Relaxed structures: amorphous Al0.7In0.3O1.5 on GaN

The learned potential PET-MAD made the insulator by melting and quenching. DFT then relaxed each cell, the stacks only partly.

A periodic stack with two interfaces, and hydrogen caps where the channel is cut (Al35Ga120H18In15N120O84), relaxed in r2SCAN:
392
Lattice="9.5674 5.5237 0 -9.5674 5.5237 0 0 0 45.9856" pbc="T T T"
Ga -1.71 2.8 -0.004
Ga 3.154 5.548 -0.004
Ga 1.639 8.328 0.023
Ga 4.762 8.265 0.009
Ga -0.033 5.539 0.058
Ga -6.341 5.593 0.055
Ga -1.592 8.302 0.064
N -0.054 1.843 0.56
N 3.163 1.917 0.608
N -4.786 4.607 0.627
N 1.57 4.61 0.647
N 4.737 4.615 0.626
N 8.003 4.626 0.648
N 0.026 7.403 0.625
N -7.936 4.64 0.654
N -1.61 4.618 0.672
N 6.335 7.348 0.685
N -3.204 7.397 0.662
N 3.166 7.363 0.678
Ga -0.009 1.842 2.552
Ga 3.186 1.862 2.578
Ga -7.97 4.608 2.601
Ga -4.781 4.6 2.583
Ga -1.598 4.603 2.603
Ga 1.596 4.602 2.587
Ga 4.776 4.605 2.577
Ga 7.978 4.612 2.59
Ga -3.195 7.369 2.597
Ga 0.006 7.372 2.593
Ga 3.189 7.363 2.604
Ga 6.372 7.361 2.603
N 0 0 3.237
N -4.784 2.762 3.237
N -1.595 2.762 3.237
N 1.595 2.762 3.237
N 4.784 2.762 3.237
N -6.378 5.524 3.237
N -3.189 5.524 3.237
N 0 5.524 3.237
N 3.189 5.524 3.237
N 6.378 5.524 3.237
N -1.595 8.286 3.237
N 1.595 8.286 3.237
Ga 0 0 5.194
Ga -4.784 2.762 5.194
Ga -1.595 2.762 5.194
Ga 1.595 2.762 5.194
Ga 4.784 2.762 5.194
Ga -6.378 5.524 5.194
Ga -3.189 5.524 5.194
Ga 0 5.524 5.194
Ga 3.189 5.524 5.194
Ga 6.378 5.524 5.194
Ga -1.595 8.286 5.194
Ga 1.595 8.286 5.194
N -3.189 1.841 5.835
N 0 1.841 5.835
N 3.189 1.841 5.835
N -7.973 4.603 5.835
N -4.784 4.603 5.835
N -1.595 4.603 5.835
N 1.595 4.603 5.835
N 4.784 4.603 5.835
N 7.973 4.603 5.835
N -3.189 7.365 5.835
N 0 7.365 5.835
N 3.189 7.365 5.835
Ga -3.189 1.841 7.792
Ga 0 1.841 7.792
Ga 3.189 1.841 7.792
Ga -7.973 4.603 7.792
Ga -4.784 4.603 7.792
Ga -1.595 4.603 7.792
Ga 1.595 4.603 7.792
Ga 4.784 4.603 7.792
Ga 7.973 4.603 7.792
Ga -3.189 7.365 7.792
Ga 0 7.365 7.792
Ga 3.189 7.365 7.792
N 0 0 8.432
N -4.784 2.762 8.432
N -1.595 2.762 8.432
N 1.595 2.762 8.432
N 4.784 2.762 8.432
N -6.378 5.524 8.432
N -3.189 5.524 8.432
N 0 5.524 8.432
N 3.189 5.524 8.432
N 6.378 5.524 8.432
N -1.595 8.286 8.432
N 1.595 8.286 8.432
Ga 0 0 10.389
Ga -4.784 2.762 10.389
Ga -1.595 2.762 10.389
Ga 1.595 2.762 10.389
Ga 4.784 2.762 10.389
Ga -6.378 5.524 10.389
Ga -3.189 5.524 10.389
Ga 0 5.524 10.389
Ga 3.189 5.524 10.389
Ga 6.378 5.524 10.389
Ga -1.595 8.286 10.389
Ga 1.595 8.286 10.389
N -3.189 1.841 11.029
N 0 1.841 11.029
N 3.189 1.841 11.029
N -7.973 4.603 11.029
N -4.784 4.603 11.029
N -1.595 4.603 11.029
N 1.595 4.603 11.029
N 4.784 4.603 11.029
N 7.973 4.603 11.029
N -3.189 7.365 11.029
N 0 7.365 11.029
N 3.189 7.365 11.029
H -3.189 1.841 12.049
H 0 1.841 12.049
H 3.189 1.841 12.049
H -7.973 4.603 12.049
H -1.595 4.603 12.049
H 4.784 4.603 12.049
H -3.189 7.365 12.049
H 0 7.365 12.049
H 3.189 7.365 12.049
H -3.189 1.841 16.009
H 0 1.841 16.009
H 3.189 1.841 16.009
H -7.973 4.603 16.009
H -1.595 4.603 16.009
H 4.784 4.603 16.009
H -3.189 7.365 16.009
H 0 7.365 16.009
H 3.189 7.365 16.009
N -3.189 1.841 17.029
N 0 1.841 17.029
N 3.189 1.841 17.029
N -7.973 4.603 17.029
N -4.784 4.603 17.029
N -1.595 4.603 17.029
N 1.595 4.603 17.029
N 4.784 4.603 17.029
N 7.973 4.603 17.029
N -3.189 7.365 17.029
N 0 7.365 17.029
N 3.189 7.365 17.029
Ga 0 0 17.669
Ga -4.784 2.762 17.669
Ga -1.595 2.762 17.669
Ga 1.595 2.762 17.669
Ga 4.784 2.762 17.669
Ga -6.378 5.524 17.669
Ga -3.189 5.524 17.669
Ga 0 5.524 17.669
Ga 3.189 5.524 17.669
Ga 6.378 5.524 17.669
Ga -1.595 8.286 17.669
Ga 1.595 8.286 17.669
N 0 0 19.626
N -4.784 2.762 19.626
N -1.595 2.762 19.626
N 1.595 2.762 19.626
N 4.784 2.762 19.626
N -6.378 5.524 19.626
N -3.189 5.524 19.626
N 0 5.524 19.626
N 3.189 5.524 19.626
N 6.378 5.524 19.626
N -1.595 8.286 19.626
N 1.595 8.286 19.626
Ga -3.189 1.841 20.266
Ga 0 1.841 20.266
Ga 3.189 1.841 20.266
Ga -7.973 4.603 20.266
Ga -4.784 4.603 20.266
Ga -1.595 4.603 20.266
Ga 1.595 4.603 20.266
Ga 4.784 4.603 20.266
Ga 7.973 4.603 20.266
Ga -3.189 7.365 20.266
Ga 0 7.365 20.266
Ga 3.189 7.365 20.266
N -3.189 1.841 22.223
N 0 1.841 22.223
N 3.189 1.841 22.223
N -7.973 4.603 22.223
N -4.784 4.603 22.223
N -1.595 4.603 22.223
N 1.595 4.603 22.223
N 4.784 4.603 22.223
N 7.973 4.603 22.223
N -3.189 7.365 22.223
N 0 7.365 22.223
N 3.189 7.365 22.223
Ga 0 0 22.863
Ga -4.784 2.762 22.863
Ga -1.595 2.762 22.863
Ga 1.595 2.762 22.863
Ga 4.784 2.762 22.863
Ga -6.378 5.524 22.863
Ga -3.189 5.524 22.863
Ga 0 5.524 22.863
Ga 3.189 5.524 22.863
Ga 6.378 5.524 22.863
Ga -1.595 8.286 22.863
Ga 1.595 8.286 22.863
N 0 0 24.82
N -4.784 2.762 24.82
N -1.595 2.762 24.82
N 1.595 2.762 24.82
N 4.784 2.762 24.82
N -6.378 5.524 24.82
N -3.189 5.524 24.82
N 0 5.524 24.82
N 3.189 5.524 24.82
N 6.378 5.524 24.82
N -1.595 8.286 24.82
N 1.595 8.286 24.82
Ga -1.593 10.124 25.44
Ga -3.181 1.843 25.477
Ga -0.002 1.831 25.473
Ga -7.971 4.622 25.476
Ga -4.779 4.609 25.455
Ga -1.584 4.611 25.47
Ga 1.591 4.603 25.451
Ga 4.788 4.588 25.479
Ga -6.363 7.353 25.468
Ga -3.195 7.366 25.451
Ga -0.002 7.355 25.487
Ga 3.193 7.367 25.457
N 0.008 1.802 27.433
N -4.728 4.597 27.396
N -1.536 4.633 27.422
N 1.617 4.575 27.386
N -7.962 4.65 27.429
N -6.332 7.3 27.401
N -3.19 7.349 27.367
N 3.209 7.37 27.424
N -1.604 10.098 27.354
N -3.152 1.843 27.453
N 4.795 4.557 27.452
N 0.016 7.336 27.48
Ga 1.639 2.696 27.959
Ga -4.756 2.781 28.013
Ga -3.136 5.543 28.017
Ga 3.208 5.504 27.991
Ga 6.396 5.492 28.02
Ga -1.618 8.268 28.01
Ga 1.596 8.331 28.001
Ga -1.523 2.804 28.069
Ga -6.313 5.476 28.108
Ga 0.068 5.482 28.142
Ga -4.769 8.218 28.138
Ga -0.054 11.004 28.094
O 1.905 2.774 29.76
O -2.012 8.337 29.796
O 1.734 8.57 29.809
O -4.729 2.917 29.916
O -1.471 3 29.893
O 3.031 5.532 29.855
O 6.495 5.534 29.879
O -3.09 5.618 29.897
O -4.73 7.851 29.939
O -0.405 10.654 29.881
O 0.339 5.168 30.018
O -6.017 5.298 29.963
Al 1.865 4.351 30.512
In -2.969 1.898 30.74
Al -1.988 9.861 30.699
Al -4.438 4.746 30.776
In 3.02 7.375 30.822
Al -3.189 7.367 30.917
In -6.384 7.194 31.124
In 1.162 10.077 31.171
In -1.323 4.745 31.295
O -3.333 9.005 31.84
O -3.235 3.798 31.863
O -1.626 6.782 31.89
O -4.474 6.18 32.021
O 2.421 3.812 32.088
O -7.686 6.08 32.219
O -0.843 9.668 32.21
O 1.249 7.704 32.261
O 7.273 6.668 32.524
O 4.17 7.204 32.484
Al -0.478 7.875 32.688
O -0.153 4.207 33.148
Al 8.099 5.423 33.414
Al 5.697 3.554 33.495
In -3.691 2.535 33.603
Al 1.586 3.961 33.61
Al -4.237 5.812 33.833
In 2.651 7.31 33.906
O -4.933 4.13 34.172
O -3.56 7.539 34.203
O 6.741 4.726 34.274
O -2.488 5.441 34.368
O 1.933 5.478 34.52
O -0.708 7.998 34.46
Al -1.188 4.317 34.598
O 9.391 5.594 34.554
O 1.932 9.064 34.596
O 4.379 3.952 34.68
O 1.908 2.589 34.763
O -1.941 2.759 34.812
O -5.643 6.299 34.903
O 4.891 6.848 35.127
Al -2.112 7.057 35.079
Al -6.375 4.663 35.325
Al 0.894 1.241 35.456
Al 3.656 2.456 35.456
Al 0.424 9.573 35.472
Al 5.619 5.225 35.574
O -0.352 4.887 36.015
O -7.879 5.367 36.144
Al 1.239 5.585 36.152
Al -1.787 2.173 36.474
O 7.157 6.098 36.49
Al 4.812 7.823 36.62
O -0.037 2.107 36.672
O -5.883 3.634 36.726
O 1.155 7.261 36.691
O -2.346 6.994 36.825
O -0.704 9.402 36.914
O 5.722 4.279 37.099
O 3.957 2.32 37.18
O -3.235 3.007 37.151
O 2.028 4.518 37.289
Al 7.407 4.711 37.504
O 4.034 6.643 37.63
In -0.547 7.513 37.943
In -4.066 6.673 38.062
In 3.89 4.536 38.235
In 2.543 8.125 38.221
In 0.518 3.464 38.256
O -1.299 2.612 38.922
Al -3.022 3.164 38.9
O -2.996 4.885 39.208
O 7.511 4.689 39.289
O 0.946 7.674 39.444
O -0.061 5.317 39.468
O -5.5 6.008 39.529
O -2.145 7.392 39.455
O 2.078 2.812 39.578
O 4.957 3.177 39.66
O 5.974 7.196 39.673
O 3.911 8.768 39.765
O 3.073 5.885 39.895
Al -1.702 5.728 40.023
Al -5.935 7.586 40.13
Al -2.888 8.865 40.167
In -1.649 1.019 40.312
Al 4.328 7.115 40.318
Al 1.372 6.101 40.49
Al -5.423 4.683 40.907
Al 1.479 2.841 41.262
O 0.16 1.716 41.363
O 1.27 4.513 41.708
O 3.052 2.24 41.833
O -1.714 5.802 41.769
O -2.659 8.93 41.838
O -3.83 3.726 41.91
O -6.904 4.603 41.858
O -4.554 6.122 41.917
O 4.304 7.011 42.047
O 1.375 7.008 42.104
O 7.172 6.697 42.181
Al -3.193 5.21 42.59
Al -3.715 2.186 42.9
In -0.564 7.143 42.937
Al -5.513 6.995 43.095
In -0.627 1.6 43.278
Al 3.015 7.298 43.262
Al -7.592 4.737 43.411
Al 1.377 4.74 43.459
Al -3.101 9.177 43.475
O -4.614 8.239 44.043
O 1.223 3.055 44.075
O -9.155 5.468 44.071
O 2.751 5.693 44.133
O -2.1 2.722 44.177
O 6.351 5.2 44.221
O 0.011 5.586 44.199
O -3.141 5.661 44.214
O -6.407 5.873 44.185
O 4.597 7.91 44.216
O -1.636 8.356 44.192
O 1.961 8.595 44.152
Ga 1.527 2.794 45.917
Ga 4.788 2.792 45.956
Ga -3.184 5.546 45.978
Ga 6.363 5.527 45.981
Ga 0.035 11.021 45.963

A periodic stack with two interfaces, and hydrogen caps where the channel is cut (Al35Ga120H18In15N120O84), relaxed in r2SCAN:
392
Lattice="9.5674 5.5237 0 -9.5674 5.5237 0 0 0 46.2722" pbc="T T T"
Ga 4.833 8.234 -0.002
Ga -4.78 8.272 -0.001
Ga -1.599 2.736 0.117
Ga -3.157 5.51 0.056
Ga 6.399 5.509 0.103
Ga -1.563 8.342 0.145
N -7.938 4.613 0.51
N 0.039 1.859 0.641
N -4.765 4.566 0.618
N -1.567 4.607 0.649
N 1.552 4.592 0.577
N 4.759 4.589 0.61
N -6.358 7.31 0.606
N 3.194 7.347 0.591
N -3.171 7.376 0.644
N 8.017 4.657 0.736
N 6.379 7.344 0.731
N 0.032 7.38 0.693
Ga -7.965 4.609 2.539
Ga 0.011 1.842 2.588
Ga -4.789 4.598 2.576
Ga -1.586 4.608 2.602
Ga 1.582 4.598 2.556
Ga 4.776 4.6 2.587
Ga 7.983 4.618 2.638
Ga -6.379 7.351 2.564
Ga -3.191 7.368 2.603
Ga 0.01 7.363 2.617
Ga 3.19 7.361 2.571
Ga 6.374 7.365 2.638
N 0 0 3.237
N -4.784 2.762 3.237
N -1.595 2.762 3.237
N 1.595 2.762 3.237
N 4.784 2.762 3.237
N -6.378 5.524 3.237
N -3.189 5.524 3.237
N 0 5.524 3.237
N 3.189 5.524 3.237
N 6.378 5.524 3.237
N -1.595 8.286 3.237
N 1.595 8.286 3.237
Ga 0 0 5.194
Ga -4.784 2.762 5.194
Ga -1.595 2.762 5.194
Ga 1.595 2.762 5.194
Ga 4.784 2.762 5.194
Ga -6.378 5.524 5.194
Ga -3.189 5.524 5.194
Ga 0 5.524 5.194
Ga 3.189 5.524 5.194
Ga 6.378 5.524 5.194
Ga -1.595 8.286 5.194
Ga 1.595 8.286 5.194
N -3.189 1.841 5.835
N 0 1.841 5.835
N 3.189 1.841 5.835
N -7.973 4.603 5.835
N -4.784 4.603 5.835
N -1.595 4.603 5.835
N 1.595 4.603 5.835
N 4.784 4.603 5.835
N 7.973 4.603 5.835
N -3.189 7.365 5.835
N 0 7.365 5.835
N 3.189 7.365 5.835
Ga -3.189 1.841 7.792
Ga 0 1.841 7.792
Ga 3.189 1.841 7.792
Ga -7.973 4.603 7.792
Ga -4.784 4.603 7.792
Ga -1.595 4.603 7.792
Ga 1.595 4.603 7.792
Ga 4.784 4.603 7.792
Ga 7.973 4.603 7.792
Ga -3.189 7.365 7.792
Ga 0 7.365 7.792
Ga 3.189 7.365 7.792
N 0 0 8.432
N -4.784 2.762 8.432
N -1.595 2.762 8.432
N 1.595 2.762 8.432
N 4.784 2.762 8.432
N -6.378 5.524 8.432
N -3.189 5.524 8.432
N 0 5.524 8.432
N 3.189 5.524 8.432
N 6.378 5.524 8.432
N -1.595 8.286 8.432
N 1.595 8.286 8.432
Ga 0 0 10.389
Ga -4.784 2.762 10.389
Ga -1.595 2.762 10.389
Ga 1.595 2.762 10.389
Ga 4.784 2.762 10.389
Ga -6.378 5.524 10.389
Ga -3.189 5.524 10.389
Ga 0 5.524 10.389
Ga 3.189 5.524 10.389
Ga 6.378 5.524 10.389
Ga -1.595 8.286 10.389
Ga 1.595 8.286 10.389
N -3.189 1.841 11.029
N 0 1.841 11.029
N 3.189 1.841 11.029
N -7.973 4.603 11.029
N -4.784 4.603 11.029
N -1.595 4.603 11.029
N 1.595 4.603 11.029
N 4.784 4.603 11.029
N 7.973 4.603 11.029
N -3.189 7.365 11.029
N 0 7.365 11.029
N 3.189 7.365 11.029
H -3.189 1.841 12.049
H 0 1.841 12.049
H 3.189 1.841 12.049
H -7.973 4.603 12.049
H -1.595 4.603 12.049
H 4.784 4.603 12.049
H -3.189 7.365 12.049
H 0 7.365 12.049
H 3.189 7.365 12.049
H -3.189 1.841 16.009
H 0 1.841 16.009
H 3.189 1.841 16.009
H -7.973 4.603 16.009
H -1.595 4.603 16.009
H 4.784 4.603 16.009
H -3.189 7.365 16.009
H 0 7.365 16.009
H 3.189 7.365 16.009
N -3.189 1.841 17.029
N 0 1.841 17.029
N 3.189 1.841 17.029
N -7.973 4.603 17.029
N -4.784 4.603 17.029
N -1.595 4.603 17.029
N 1.595 4.603 17.029
N 4.784 4.603 17.029
N 7.973 4.603 17.029
N -3.189 7.365 17.029
N 0 7.365 17.029
N 3.189 7.365 17.029
Ga 0 0 17.669
Ga -4.784 2.762 17.669
Ga -1.595 2.762 17.669
Ga 1.595 2.762 17.669
Ga 4.784 2.762 17.669
Ga -6.378 5.524 17.669
Ga -3.189 5.524 17.669
Ga 0 5.524 17.669
Ga 3.189 5.524 17.669
Ga 6.378 5.524 17.669
Ga -1.595 8.286 17.669
Ga 1.595 8.286 17.669
N 0 0 19.626
N -4.784 2.762 19.626
N -1.595 2.762 19.626
N 1.595 2.762 19.626
N 4.784 2.762 19.626
N -6.378 5.524 19.626
N -3.189 5.524 19.626
N 0 5.524 19.626
N 3.189 5.524 19.626
N 6.378 5.524 19.626
N -1.595 8.286 19.626
N 1.595 8.286 19.626
Ga -3.189 1.841 20.266
Ga 0 1.841 20.266
Ga 3.189 1.841 20.266
Ga -7.973 4.603 20.266
Ga -4.784 4.603 20.266
Ga -1.595 4.603 20.266
Ga 1.595 4.603 20.266
Ga 4.784 4.603 20.266
Ga 7.973 4.603 20.266
Ga -3.189 7.365 20.266
Ga 0 7.365 20.266
Ga 3.189 7.365 20.266
N -3.189 1.841 22.223
N 0 1.841 22.223
N 3.189 1.841 22.223
N -7.973 4.603 22.223
N -4.784 4.603 22.223
N -1.595 4.603 22.223
N 1.595 4.603 22.223
N 4.784 4.603 22.223
N 7.973 4.603 22.223
N -3.189 7.365 22.223
N 0 7.365 22.223
N 3.189 7.365 22.223
Ga 0 0 22.863
Ga -4.784 2.762 22.863
Ga -1.595 2.762 22.863
Ga 1.595 2.762 22.863
Ga 4.784 2.762 22.863
Ga -6.378 5.524 22.863
Ga -3.189 5.524 22.863
Ga 0 5.524 22.863
Ga 3.189 5.524 22.863
Ga 6.378 5.524 22.863
Ga -1.595 8.286 22.863
Ga 1.595 8.286 22.863
N 0 0 24.82
N -4.784 2.762 24.82
N -1.595 2.762 24.82
N 1.595 2.762 24.82
N 4.784 2.762 24.82
N -6.378 5.524 24.82
N -3.189 5.524 24.82
N 0 5.524 24.82
N 3.189 5.524 24.82
N 6.378 5.524 24.82
N -1.595 8.286 24.82
N 1.595 8.286 24.82
Ga -3.185 1.847 25.448
Ga 4.772 4.601 25.435
Ga -0.012 1.832 25.492
Ga -7.969 4.624 25.486
Ga -4.774 4.616 25.504
Ga -1.609 4.607 25.519
Ga 1.583 4.601 25.475
Ga -6.38 7.361 25.454
Ga -3.192 7.36 25.472
Ga -0.001 7.358 25.453
Ga 3.188 7.365 25.466
Ga -1.579 10.13 25.466
N -0.035 1.816 27.444
N 3.184 1.838 27.373
N 1.55 4.592 27.437
N 4.729 4.615 27.366
N -7.95 4.661 27.442
N -3.211 7.385 27.411
N -0.007 7.359 27.388
N 3.167 7.372 27.438
N 6.368 7.356 27.367
N -1.567 10.137 27.424
N -4.748 4.621 27.483
N -1.639 4.624 27.495
Ga 6.354 5.494 27.916
Ga 1.584 2.718 28.013
Ga -4.768 2.762 28.005
Ga 4.747 2.788 28.003
Ga 3.146 5.506 28.042
Ga -1.615 8.29 28.003
Ga 1.56 8.33 27.97
Ga -1.614 2.758 28.128
Ga -0.031 5.535 28.099
Ga -6.331 5.559 28.13
Ga 0.005 0.007 28.179
Ga -3.199 5.593 28.238
O 6.218 5.508 29.746
O 1.526 2.598 29.831
O 4.655 2.877 29.828
O -1.383 8.239 29.827
O 1.514 8.465 29.833
O -1.869 2.542 29.901
O 2.949 5.505 29.928
O -6.046 5.806 29.945
O 4.842 8.011 29.868
O -0.152 5.559 29.973
O -3.177 6.127 30.079
O 0.197 10.764 30.071
Al 6.344 7.156 30.409
In 3.035 7.445 30.689
Al -0.014 9.065 30.68
Al -1.44 6.634 30.823
Al -4.761 6.916 30.822
In 1.376 4.343 30.916
In -7.803 6.373 31.132
In 5.249 4.369 31.186
O -0.142 7.752 31.844
O 6.051 6.562 32.027
O -3.66 8.082 32.101
O -6.035 7.009 32.202
O 1.163 2.731 32.442
O 3.441 4.3 32.38
O -1.678 5.774 32.359
O -7.811 4.715 32.713
O 3.111 7.286 32.709
O -1.133 10.124 32.877
O 1.147 5.279 33.047
Al -2.998 2.051 33.336
Al 2.843 2.756 33.305
O -3.947 3.581 33.28
O -1.518 3.043 33.418
Al 2.906 5.659 33.41
Al -2.494 4.725 33.486
In -6.084 3.678 33.643
Al 0.172 3.696 33.691
In -0.16 6.839 33.666
Al -3.834 7.739 33.8
Al 0.376 9.901 33.782
O -3.574 6.03 34.224
Al 7.485 4.865 34.324
O 4.157 2.635 34.57
O 6.392 6.298 34.638
O -0.908 5.031 34.7
O 0.891 8.427 34.669
O 1.486 3.25 34.806
O -2.704 8.736 34.848
O 3.711 5.36 34.89
O -0.536 10.71 35.211
O -6.185 5.026 35.322
O 3.898 7.996 35.389
Al -4.548 5.555 35.644
Al 4.786 6.495 35.577
O -3.57 4.197 36.257
Al 4.172 2.863 36.377
Al 1.48 3.452 36.541
In 2.432 8.937 36.547
O -4.259 7.007 36.617
Al -2.755 8.151 36.636
In -1.604 4.721 36.679
O 2.637 2.126 36.95
O -1.683 6.716 37.026
Al -0.467 10.588 36.955
O -0.168 3.339 37.188
O 5.471 3.86 37.167
O 5.355 6.86 37.237
O 2.45 4.655 37.298
O -8.32 5.047 37.395
O -1.46 9.199 37.429
Al -4.049 3.085 37.572
O -1.376 0.829 37.737
O 1.564 7.422 37.691
Al -7.564 6.481 38.073
O -5.554 3.8 38.225
In 6.382 5.348 38.332
Al 2.023 5.861 38.412
Al -0.863 2.32 38.547
O -2.508 3.371 38.505
In -0.433 7.465 38.456
O 0.838 1.85 39.078
O 0.444 5.576 39.263
O -6.535 6.275 39.514
Al -5.556 4.816 39.682
O 2.995 6.263 39.85
O 0.354 8.747 39.925
O -3.843 4.99 40.025
O 7.633 4.881 40.06
O -2.077 7.583 40.102
O 5.726 6.597 40.179
O -1.384 2.341 40.329
Al -2.642 3.652 40.471
Al 1.82 1.722 40.589
In 2.018 7.941 40.715
Al -1.197 8.987 40.723
Al -2.978 6.311 40.866
Al 7.366 6.397 40.867
Al 4.294 6.027 41.047
O -6.252 4.007 41.076
In 0.53 4.673 41.141
O 2.231 3.364 41.17
O -1.697 5.068 41.298
O 1.167 0.917 41.937
O 4.616 4.655 41.996
O -4.13 6.626 42.101
O -3.296 3.101 42.209
O 0.923 6.669 42.253
O 3.52 7.21 42.26
O -0.856 9.015 42.433
O 7.598 6.207 42.549
O -0.051 3.4 42.712
In -5.254 3.683 42.893
In 3.32 3.577 43.109
Al 0.541 1.753 43.31
In -1.655 4.493 43.436
Al 2.317 6.686 43.44
Al -0.18 7.707 43.617
Al 8.107 4.807 43.676
Al 6.561 7.211 43.697
Al -4.498 6.484 43.751
O -5.829 5.337 44.218
O -0.103 0.322 44.365
O 1.818 2.489 44.361
O 2.861 5.341 44.38
O -0.44 6.037 44.412
O 5.001 7.916 44.441
O 1.528 7.999 44.359
O -4.847 8.069 44.42
O -3.171 5.559 44.469
O -1.829 2.72 44.572
O 6.642 5.568 44.575
O -1.225 8.751 44.679
Ga -6.31 5.484 46.104
Ga 0.007 0.045 46.22
Ga 1.633 2.735 46.195
Ga 3.16 5.494 46.232
Ga -0.035 5.592 46.219
Ga 1.596 8.274 46.248
